Relaxed structures from a DFT study of CHF3 adsorbed on 4H-SiC(0001), with one OH on each top Si atom

They can include metastable forms and reference structures, such as a clean host or a free molecule. Learned potentials proposed many of the starting structures, and made any amorphous part.

A slab (C49F3H25O12Si48), relaxed in r2SCAN+rVV10 with the first 36 atoms held:
137
Lattice="10.6518 0 0 -5.3259 9.2248 0 0 0 28" pbc="T T F"
H 0 0 5
H 5.326 0 5
H 2.663 1.538 5
H 7.989 1.538 5
H 0 3.075 5
H 5.326 3.075 5
H -2.663 4.613 5
H 2.663 4.613 5
H 0 6.15 5
H 5.326 6.15 5
H -2.663 7.688 5
H 2.663 7.688 5
C 0 0 6.098
C 5.326 0 6.098
C 2.663 1.537 6.098
C 7.989 1.537 6.098
C 0 3.075 6.098
C 5.326 3.075 6.098
C -2.663 4.612 6.098
C 2.663 4.612 6.098
C 0 6.15 6.098
C 5.326 6.15 6.098
C -2.663 7.687 6.098
C 2.663 7.687 6.098
Si 3.551 0 6.729
Si 8.877 0 6.729
Si 0.888 1.537 6.729
Si 6.213 1.537 6.729
Si -1.775 3.075 6.729
Si 3.551 3.075 6.729
Si 0.888 4.612 6.729
Si 6.213 4.612 6.729
Si -1.775 6.15 6.729
Si 3.551 6.15 6.729
Si -4.438 7.687 6.729
Si 0.888 7.687 6.729
C 3.551 0.001 8.617
C 8.877 0.001 8.617
C 0.888 1.536 8.617
C 6.214 1.536 8.617
C -1.775 3.076 8.617
C 3.551 3.076 8.617
C 0.888 4.611 8.617
C 6.213 4.611 8.616
C -1.775 6.152 8.617
C 3.551 6.151 8.617
C -4.438 7.686 8.617
C 0.888 7.686 8.616
Si 2.663 1.539 9.246
Si 7.989 1.539 9.246
Si 0 3.073 9.246
Si 5.326 3.073 9.246
Si -2.663 4.614 9.245
Si 2.663 4.614 9.246
Si 0 6.149 9.246
Si 5.326 6.148 9.246
Si -2.663 7.689 9.247
Si 2.663 7.689 9.246
Si -5.325 9.223 9.247
Si 0.001 9.223 9.246
C 2.663 1.542 11.13
C 7.989 1.542 11.129
C 0 3.07 11.129
C 5.326 3.07 11.129
C -2.663 4.617 11.128
C 2.663 4.617 11.13
C 0.001 6.146 11.128
C 5.326 6.145 11.129
C -2.663 7.692 11.131
C 2.663 7.692 11.129
C 0.001 9.22 11.128
C 5.327 9.22 11.131
Si 1.776 0.007 11.768
Si 7.102 0.006 11.764
Si 4.439 1.531 11.763
Si 9.764 1.531 11.765
Si 1.776 3.081 11.764
Si 7.102 3.081 11.763
Si -0.888 4.607 11.761
Si 4.438 4.606 11.764
Si -3.551 6.156 11.764
Si 1.776 6.156 11.764
Si -0.887 7.681 11.764
Si 4.439 7.681 11.763
C 1.781 0.019 13.664
C 7.107 0.017 13.655
C 4.445 1.52 13.653
C 9.77 1.521 13.657
C 1.78 3.091 13.656
C 7.107 3.092 13.653
C -0.883 4.598 13.651
C 4.443 4.595 13.657
C -3.546 6.167 13.656
C 1.781 6.167 13.656
C -0.882 7.671 13.655
C 4.445 7.67 13.654
Si 2.677 1.561 14.268
Si 8.001 1.558 14.267
Si 0.009 3.059 14.259
Si 5.34 3.054 14.264
Si -2.65 4.631 14.262
Si 2.674 4.631 14.265
Si 0.012 6.131 14.265
Si 5.338 6.129 14.265
Si -2.649 7.705 14.265
Si 2.676 7.707 14.262
Si 0.013 9.206 14.265
Si 5.336 9.205 14.266
O 2.788 1.648 15.917
O 8.103 1.633 15.914
O 0.109 3.007 15.906
O 5.451 2.978 15.912
O -2.535 4.699 15.91
O 2.772 4.688 15.915
O 0.12 6.062 15.912
O 5.442 6.053 15.913
O -2.539 7.778 15.914
O 2.79 7.78 15.911
O -5.246 9.104 15.92
O 0.119 9.133 15.912
H 7.303 1.988 16.331
H 2.117 2.21 16.33
H 4.664 2.594 16.328
H -0.724 2.765 16.34
H 1.976 5.049 16.336
H 7.316 5.036 16.338
H -0.677 5.705 16.335
H 4.65 5.681 16.33
H -3.351 8.099 16.335
H 1.996 8.143 16.334
H 4.6 8.697 16.284
H -0.673 8.762 16.332
H 0.602 1.069 17.769
F 1.609 2.641 18.514
C 0.612 1.744 18.626
F -0.545 2.422 18.705
F 0.783 1.079 19.773

A slab (C49F3H25O12Si48), relaxed in r2SCAN+rVV10 with the first 36 atoms held:
137
Lattice="10.6518 0 0 -5.3259 9.2248 0 0 0 28" pbc="T T F"
H 0 0 5
H 5.326 0 5
H 2.663 1.538 5
H 7.989 1.538 5
H 0 3.075 5
H 5.326 3.075 5
H -2.663 4.613 5
H 2.663 4.613 5
H 0 6.15 5
H 5.326 6.15 5
H -2.663 7.688 5
H 2.663 7.688 5
C 0 0 6.098
C 5.326 0 6.098
C 2.663 1.537 6.098
C 7.989 1.537 6.098
C 0 3.075 6.098
C 5.326 3.075 6.098
C -2.663 4.612 6.098
C 2.663 4.612 6.098
C 0 6.15 6.098
C 5.326 6.15 6.098
C -2.663 7.687 6.098
C 2.663 7.687 6.098
Si 3.551 0 6.729
Si 8.877 0 6.729
Si 0.888 1.537 6.729
Si 6.213 1.537 6.729
Si -1.775 3.075 6.729
Si 3.551 3.075 6.729
Si 0.888 4.612 6.729
Si 6.213 4.612 6.729
Si -1.775 6.15 6.729
Si 3.551 6.15 6.729
Si -4.438 7.687 6.729
Si 0.888 7.687 6.729
C 3.551 0.001 8.617
C 8.877 0.001 8.617
C 0.888 1.536 8.616
C 6.214 1.536 8.617
C -1.775 3.076 8.617
C 3.551 3.076 8.617
C 0.888 4.612 8.617
C 6.214 4.611 8.616
C -1.775 6.151 8.617
C 3.551 6.151 8.617
C -4.437 7.686 8.617
C 0.888 7.686 8.617
Si 2.663 1.539 9.246
Si 7.989 1.539 9.246
Si 0.001 3.073 9.245
Si 5.326 3.074 9.246
Si -2.663 4.614 9.245
Si 2.663 4.614 9.246
Si 0 6.149 9.247
Si 5.326 6.148 9.246
Si -2.662 7.689 9.247
Si 2.663 7.688 9.246
Si -5.325 9.223 9.246
Si 0 9.223 9.247
C 2.663 1.542 11.129
C 7.989 1.541 11.129
C 0.001 3.07 11.128
C 5.327 3.071 11.129
C -2.662 4.616 11.128
C 2.663 4.617 11.13
C 0 6.146 11.131
C 5.327 6.146 11.128
C -2.662 7.691 11.131
C 2.664 7.691 11.129
C 0 9.22 11.13
C 5.326 9.22 11.129
Si 1.776 0.006 11.764
Si 7.102 0.005 11.764
Si 4.439 1.532 11.762
Si 9.765 1.531 11.763
Si 1.776 3.081 11.764
Si 7.102 3.081 11.764
Si -0.887 4.605 11.762
Si 4.439 4.607 11.763
Si -3.55 6.155 11.763
Si 1.776 6.156 11.766
Si -0.887 7.682 11.769
Si 4.439 7.681 11.764
C 1.781 0.017 13.654
C 7.108 0.015 13.655
C 4.444 1.525 13.652
C 9.77 1.52 13.653
C 1.781 3.091 13.658
C 7.107 3.091 13.657
C -0.882 4.594 13.65
C 4.444 4.598 13.654
C -3.544 6.165 13.653
C 1.781 6.167 13.66
C -0.88 7.674 13.665
C 4.444 7.671 13.656
Si 2.677 1.555 14.261
Si 8.002 1.556 14.265
Si 0.012 3.054 14.264
Si 5.339 3.06 14.264
Si -2.65 4.632 14.262
Si 2.677 4.631 14.266
Si 0.011 6.128 14.265
Si 5.34 6.131 14.265
Si -2.653 7.705 14.269
Si 2.676 7.707 14.266
Si -5.313 9.206 14.264
Si 0.014 9.215 14.264
O 2.811 1.613 15.909
O 8.114 1.63 15.912
O 0.106 2.981 15.912
O 5.446 3.003 15.912
O -2.526 4.705 15.911
O 2.79 4.701 15.913
O 0.083 6.011 15.918
O 5.448 6.065 15.911
O -2.575 7.767 15.913
O 2.774 7.784 15.915
O -5.206 9.138 15.912
O 0.147 9.185 15.911
H 7.313 1.98 16.333
H -0.688 2.6 16.319
H 4.631 2.701 16.34
H 1.989 5.043 16.338
H 7.349 5.092 16.343
H -0.684 5.516 16.258
H 4.655 5.703 16.335
H -3.386 8.103 16.327
H 2 8.197 16.328
H 4.65 8.777 16.333
H 2.005 1.908 16.359
H -0.694 9.172 16.391
H -0.682 7.24 17.698
F -1.447 8.957 18.403
C -1.169 7.648 18.583
F -2.322 7.015 18.837
F -0.386 7.542 19.663

A slab (C49F3H25O12Si48), relaxed in r2SCAN+rVV10 with the first 36 atoms held:
137
Lattice="10.6518 0 0 -5.3259 9.2248 0 0 0 28" pbc="T T F"
H 0 0 5
H 5.326 0 5
H 2.663 1.538 5
H 7.989 1.538 5
H 0 3.075 5
H 5.326 3.075 5
H -2.663 4.613 5
H 2.663 4.613 5
H 0 6.15 5
H 5.326 6.15 5
H -2.663 7.688 5
H 2.663 7.688 5
C 0 0 6.098
C 5.326 0 6.098
C 2.663 1.537 6.098
C 7.989 1.537 6.098
C 0 3.075 6.098
C 5.326 3.075 6.098
C -2.663 4.612 6.098
C 2.663 4.612 6.098
C 0 6.15 6.098
C 5.326 6.15 6.098
C -2.663 7.687 6.098
C 2.663 7.687 6.098
Si 3.551 0 6.729
Si 8.877 0 6.729
Si 0.888 1.537 6.729
Si 6.213 1.537 6.729
Si -1.775 3.075 6.729
Si 3.551 3.075 6.729
Si 0.888 4.612 6.729
Si 6.213 4.612 6.729
Si -1.775 6.15 6.729
Si 3.551 6.15 6.729
Si -4.438 7.687 6.729
Si 0.888 7.687 6.729
C 3.551 0.001 8.617
C 8.877 0.001 8.617
C 0.888 1.536 8.617
C 6.214 1.536 8.617
C -1.775 3.076 8.617
C 3.551 3.076 8.617
C 0.888 4.611 8.617
C 6.214 4.611 8.617
C -1.775 6.151 8.617
C 3.551 6.151 8.617
C -4.438 7.686 8.617
C 0.888 7.686 8.617
Si 2.663 1.539 9.246
Si 7.989 1.539 9.245
Si 0 3.073 9.246
Si 5.326 3.073 9.246
Si -2.663 4.614 9.245
Si 2.663 4.614 9.246
Si 0 6.148 9.247
Si 5.326 6.148 9.246
Si -2.662 7.689 9.246
Si 2.663 7.689 9.246
Si -5.326 9.223 9.246
Si 0 9.223 9.247
C 2.664 1.542 11.129
C 7.989 1.542 11.128
C 0.001 3.07 11.13
C 5.326 3.07 11.129
C -2.663 4.616 11.128
C 2.663 4.617 11.13
C 0 6.146 11.131
C 5.326 6.145 11.128
C -2.662 7.692 11.13
C 2.664 7.691 11.129
C 0 9.22 11.13
C 5.326 9.22 11.128
Si 1.776 0.007 11.763
Si 7.102 0.006 11.763
Si 4.439 1.531 11.765
Si 9.765 1.531 11.763
Si 1.776 3.081 11.765
Si 7.101 3.081 11.763
Si -0.888 4.606 11.764
Si 4.439 4.606 11.764
Si -3.551 6.156 11.762
Si 1.776 6.157 11.765
Si -0.887 7.681 11.767
Si 4.439 7.68 11.764
C 1.78 0.018 13.652
C 7.108 0.016 13.653
C 4.444 1.52 13.657
C 9.77 1.52 13.654
C 1.781 3.092 13.658
C 7.107 3.091 13.655
C -0.883 4.595 13.656
C 4.444 4.595 13.655
C -3.545 6.165 13.652
C 1.781 6.167 13.657
C -0.882 7.671 13.662
C 4.445 7.669 13.656
Si 2.676 1.556 14.266
Si 8.002 1.556 14.263
Si 0.011 3.054 14.265
Si 5.338 3.055 14.265
Si -2.652 4.631 14.261
Si 2.676 4.632 14.266
Si 0.012 6.129 14.265
Si 5.339 6.129 14.264
Si -2.654 7.707 14.263
Si 2.676 7.707 14.266
Si -5.314 9.205 14.263
Si 0.015 9.206 14.268
O 2.789 1.625 15.913
O 8.114 1.63 15.911
O 0.1 2.984 15.915
O 5.444 2.985 15.913
O -2.562 4.712 15.915
O 2.785 4.709 15.914
O 0.1 6.034 15.917
O 5.448 6.049 15.913
O -2.583 7.787 15.91
O 2.779 7.781 15.913
O -5.202 9.136 15.911
O 0.157 9.142 15.911
H 1.991 1.968 16.343
H 7.309 1.97 16.333
H -0.688 2.583 16.317
H 4.646 2.628 16.332
H 7.263 5.043 16.303
H 1.994 5.082 16.331
H -0.654 5.551 16.288
H 4.647 5.69 16.327
H -3.377 8.189 16.302
H 1.988 8.165 16.326
H 4.659 8.767 16.335
H -0.626 8.833 16.389
H -1.999 6.574 18
F -1.054 8.275 18.484
C -2.011 7.367 18.747
F -3.193 8 18.741
F -1.799 6.888 19.976
